Relaxed surfaces of GePb2SnTe4 (P1)

Miller indices refer to the conventional cell with roughly a = 14.8 Å, b = 4.6 Å, c = 7.8 Å, alpha = 91.5°, beta = 99.4°, gamma = 90.8°. A slab's termination, or an adsorbate's site, needn't be the most stable one. Unless it was free, the lattice is the bulk crystal's, which may come from another functional.

A (101) slab (4 Ge, 8 Pb, 4 Sn and 16 Te atoms), relaxed in r2SCAN with the first 16 atoms held:
32
Lattice="4.59 0 0 0.0418 17.9336 0 0 0 24.3963" pbc="T T F"
Te 2.54 15.678 10.417
Te 2.57 6.593 10.524
Te 2.535 2.41 10.586
Te 2.535 11.238 10.601
Pb 0.03 0.052 10.678
Pb 0.064 8.936 10.673
Sn 0.065 13.411 10.668
Ge 4.46 4.475 10.772
Te 0.102 4.468 13.625
Te 0.174 13.316 13.732
Te 0.097 0.028 13.808
Te 0.139 9.133 13.794
Sn 2.217 2.2 13.875
Pb 2.224 6.775 13.885
Pb 2.258 15.659 13.88
Ge 2.064 11.198 13.979
Pb 2.266 2.198 7.542
Te 0.258 8.942 7.525
Te 0.294 17.807 7.536
Sn 2.229 6.665 7.564
Pb 2.306 11.249 7.556
Te 0.272 13.598 7.601
Ge 2.102 15.685 7.671
Te 0.214 4.488 7.788
Ge 4.302 0.01 16.629
Pb 4.499 4.417 16.721
Sn 4.45 8.97 16.778
Te 2.412 11.211 16.788
Pb 4.504 13.518 16.781
Te 2.462 2.089 16.904
Te 2.451 6.746 17.001
Te 2.499 15.881 16.959
